Relaxed point defects in YB2C2 (P4/mbm)

Each is one defect in a periodic cell, named by the atoms that it adds and removes. Nearby atoms may have rearranged, and its site needn't be the most stable one. Unless it was free, the lattice is the bulk crystal's, which may come from another functional.

One interstitial H atom (B8C8HY4), relaxed in r2SCAN with the lattice free:
21
Lattice="-5.3273 0.0012 -3.6002 0.0012 -5.3273 3.6002 -5.3543 0.0281 3.6407" pbc="T T T"
B -6.052 -1.959 -1.597
H -6.031 -1.98 -0.283
Y -5.351 0.002 0.021
C -1.806 -0.879 1.604
B -7.271 -4.62 1.732
B -3.391 -0.74 1.732
C -3.523 -4.488 1.802
C -6.196 -3.544 1.839
B -4.599 -3.412 1.795
C -9.78 -1.819 1.82
C -4.467 -1.815 1.839
C -7.141 -0.87 1.808
B -8.73 -0.73 1.834
B -6.065 -1.946 1.885
Y -7.998 -2.653 3.632
Y -2.686 -2.661 3.621
Y -5.358 -0.013 3.632
C -3.531 -4.48 5.327
B -7.28 -4.608 5.434
C -6.191 -3.558 5.421
B -4.611 -3.399 5.417
